Relaxed crystal structures

SrZnV2O7 (P21/c), relaxed in r2SCAN:
{"group": "P2_1/c", "cell": {"a": 7.445, "b": 6.67, "c": 13.38, "beta": 117.55}, "sites": [["Sr", "4e", 0.2281, 0.1494, 0.4765], ["Zn", "4e", 0.2094, 0.1087, 0.7329], ["V", "4e", 0.2176, 0.6552, 0.4614], ["V", "4e", 0.306, 0.5894, 0.7205], ["O", "4e", 0.0168, 0.6788, 0.9203], ["O", "4e", 0.1699, 0.6978, 0.194], ["O", "4e", 0.1995, 0.0279, 0.8701], ["O", "4e", 0.2285, 0.0874, 0.282], ["O", "4e", 0.2541, 0.507, 0.5806], ["O", "4e", 0.4146, 0.6983, 0.9926], ["O", "4e", 0.4414, 0.1318, 0.6997]]}

Sr3V2O8 (R-3m), relaxed in PBE0:
{"group": "R-3m", "cell": {"a": 5.631, "c": 20.013}, "sites": [["Sr", "3a", 0, 0, 0], ["Sr", "6c", 0, 0, 0.2017], ["V", "6c", 0, 0, 0.4059], ["O", "6c", 0, 0, 0.3221], ["O", "18h", 0.1646, 0.8354, 0.5657]]}

BaSr2V2O8 (R-3m), relaxed in r2SCAN:
{"group": "R-3m", "cell": {"a": 5.65, "c": 20.49}, "sites": [["Ba", "3a", 0, 0, 0], ["Sr", "6c", 0, 0, 0.2037], ["V", "6c", 0, 0, 0.4091], ["O", "6c", 0, 0, 0.3258], ["O", "18h", 0.164, 0.836, 0.562]]}

LiSrVO4 (P31c), relaxed in r2SCAN:
{"group": "P31c", "cell": {"a": 7.841, "c": 10.75}, "sites": [["Li", "6c", 0.0349, 0.2259, 0.262], ["Sr", "6c", 0.0129, 0.5255, 0.4772], ["V", "2a", 0, 0, 0.0084], ["V", "2b", "1/3", "2/3", 0.192], ["V", "2b", "2/3", "1/3", 0.2594], ["O", "2a", 0, 0, 0.1702], ["O", "2b", "1/3", "2/3", 0.3509], ["O", "2b", "2/3", "1/3", 0.0998], ["O", "6c", 0.2358, 0.1151, 0.9498], ["O", "6c", 0.1973, 0.436, 0.1318], ["O", "6c", 0.4388, 0.1909, 0.3212]]}

LiSrVO4 (I-4), relaxed in r2SCAN:
{"group": "I-4", "cell": {"a": 5.354, "c": 6.679}, "sites": [["V", "2a", 0, 0, 0], ["Sr", "2b", 0, 0, 0.5], ["Li", "2c", 0, 0.5, 0.25], ["O", "8g", 0.1593, 0.2064, 0.1485]]}

NaSrVO4 (P21/c), relaxed in r2SCAN:
{"group": "P2_1/n", "cell": {"a": 5.709, "b": 7.197, "c": 9.758, "beta": 94.75}, "sites": [["Na", "4e", 0.282, 0.3283, 0.5747], ["Sr", "4e", 0.282, 1.0054, 0.2977], ["V", "4e", 0.2297, 0.771, 0.5795], ["O", "4e", 0.2875, 0.0006, 0.5641], ["O", "4e", 0.0223, 0.7427, 0.6963], ["O", "4e", 0.4904, 0.6631, 0.63], ["O", "4e", 0.1362, 0.6898, 0.4191]]}

LiSrVO4 (P21/c), relaxed in r2SCAN:
{"group": "P2_1/n", "cell": {"a": 5.346, "b": 7.8, "c": 9.104, "beta": 90.29}, "sites": [["Li", "4e", 0.2615, 0.235, 0.5812], ["Sr", "4e", 0.2445, 0.0031, 0.2756], ["V", "4e", 0.2381, 0.7719, 0.5793], ["O", "4e", 0.2533, 0.9877, 0.5628], ["O", "4e", 0.0592, 0.7357, 0.7326], ["O", "4e", 0.5392, 0.698, 0.5947], ["O", "4e", 0.093, 0.7002, 0.4223]]}

LiSrVO4 (Pna21), relaxed in r2SCAN:
{"group": "Pna2_1", "cell": {"a": 7.867, "b": 9.044, "c": 5.352}, "sites": [["Li", "4a", 0.2318, 0.5824, 0.2385], ["Sr", "4a", 0.0036, 0.2758, 0.2306], ["V", "4a", 0.7747, 0.5793, 0.2405], ["O", "4a", 0.9881, 0.5656, 0.2817], ["O", "4a", 0.738, 0.7319, 0.0565], ["O", "4a", 0.6947, 0.5926, 0.5372], ["O", "4a", 0.7107, 0.4204, 0.0945]]}
